Relaxed structures: AlP0.875Sb0.125/Hg0.125Mg0.875S on Ge(110)

Each layer is strained to the substrate's lattice, and an alloy is one quasirandom cell.

A superlattice of the two layers (Al32Hg4Mg28P28S32Sb4), relaxed in r2SCAN:
128
Lattice="7.9903 0 0 0 11.3 0 0 0 31.6672" pbc="T T T"
P 5.99 10.021 0.938
Al 3.997 0.046 0.975
Al 7.986 0.039 1.032
P 5.986 4.362 0.989
Al 4.024 5.712 1.022
Al 7.953 5.701 0.996
P 1.998 10.036 1
P 1.995 4.468 1.086
Al 5.999 8.49 2.731
P 3.973 1.622 2.779
P 0.019 7.194 2.825
P 0.019 1.619 2.859
Al 1.992 2.991 2.926
Al 5.996 2.98 2.92
P 3.971 7.196 2.872
Al 1.982 8.607 2.877
Al 3.838 0.13 4.622
Al 0.132 0.266 4.819
P 6.018 4.447 4.825
P 1.974 4.452 4.835
Al 3.998 5.798 4.835
Al 7.987 5.835 4.794
P 1.955 10.001 4.821
Sb 6.015 10.02 4.814
P 0.029 1.618 6.789
Sb 3.982 1.601 6.756
Al 1.873 3.12 6.809
Al 6.132 3.09 6.779
P 0.022 7.192 6.785
P 3.971 7.19 6.792
Al 1.997 8.613 6.792
Al 5.99 8.499 6.917
Al 0.009 0.142 8.701
P 6.014 4.437 8.745
Al 0.019 5.797 8.728
Al 3.978 5.773 8.71
P 1.975 10.013 8.743
Al 3.996 0.02 8.831
P 1.98 4.447 8.754
P 6.022 10.007 8.76
P 0.023 1.616 10.59
P 3.973 1.606 10.622
Al 1.997 2.996 10.637
P 0.024 7.188 10.629
P 3.975 7.198 10.617
Al 6.015 8.481 10.573
Al 5.996 2.971 10.654
Al 1.975 8.587 10.658
Al 0.136 0.244 12.524
Al 3.839 0.16 12.486
P 1.992 4.449 12.568
P 6.004 4.445 12.566
Al 0.003 5.815 12.57
Al 3.997 5.81 12.569
P 1.968 10.005 12.599
Sb 6.006 10.03 12.662
P 0.037 1.728 14.38
Al 6.065 3.045 14.484
Al 1.94 3.104 14.526
P 0.03 7.145 14.531
P 3.966 7.138 14.529
Al 1.999 8.504 14.506
Sb 3.974 1.527 14.68
Al 5.992 8.378 14.677
Hg 7.986 0.148 16.242
S 6.03 4.173 16.525
Mg 3.988 5.605 16.518
S 1.986 9.661 16.515
S 1.959 4.19 16.567
Mg 0.005 5.666 16.555
S 6.022 9.643 16.611
Mg 4.006 11.037 16.733
Mg 2 2.639 18.528
Mg 5.996 2.669 18.546
S 7.986 1.282 18.623
S 0.001 6.901 18.645
S 4 6.91 18.588
Mg 1.986 8.297 18.577
Mg 6.009 8.287 18.64
S 4.004 1.24 18.663
S 2.012 4.14 20.457
S 5.984 4.075 20.564
Mg 4.012 5.507 20.587
Mg 7.98 5.477 20.621
S 2.007 9.711 20.578
S 5.993 9.707 20.611
Mg 0.002 11.113 20.562
Mg 4.002 11.127 20.648
S 7.923 1.241 22.537
Hg 2.023 2.711 22.579
Mg 5.985 2.705 22.598
S 0.001 6.882 22.623
S 3.994 6.873 22.608
Mg 2 8.294 22.585
Mg 5.99 8.287 22.6
S 4.081 1.192 22.653
S 5.993 4.077 24.626
Mg 4.01 5.512 24.646
Mg 7.977 5.507 24.648
S 2.07 9.639 24.625
S 5.901 9.631 24.627
S 1.999 4.137 24.701
Mg 3.99 11.135 24.667
Hg 7.976 11.13 24.67
Mg 2.01 2.669 26.648
Mg 5.974 2.688 26.643
Mg 5.987 8.29 26.643
S 3.994 1.248 26.658
S 4.001 6.885 26.678
S 7.981 6.898 26.664
Mg 1.999 8.285 26.653
S 7.983 1.309 26.762
S 1.999 4.135 28.577
S 1.993 9.706 28.644
S 5.993 9.723 28.606
Mg 3.988 11.118 28.64
S 5.986 4.082 28.657
Mg 3.998 5.492 28.682
Mg 7.982 5.486 28.659
Mg 0.003 11.123 28.698
S 4.038 1.227 30.656
S 7.947 1.237 30.719
Mg 5.991 2.746 30.71
S 3.997 6.941 30.715
S 7.983 6.933 30.693
Mg 1.992 8.423 30.73
Mg 5.992 8.432 30.669
Hg 2.012 2.904 30.888
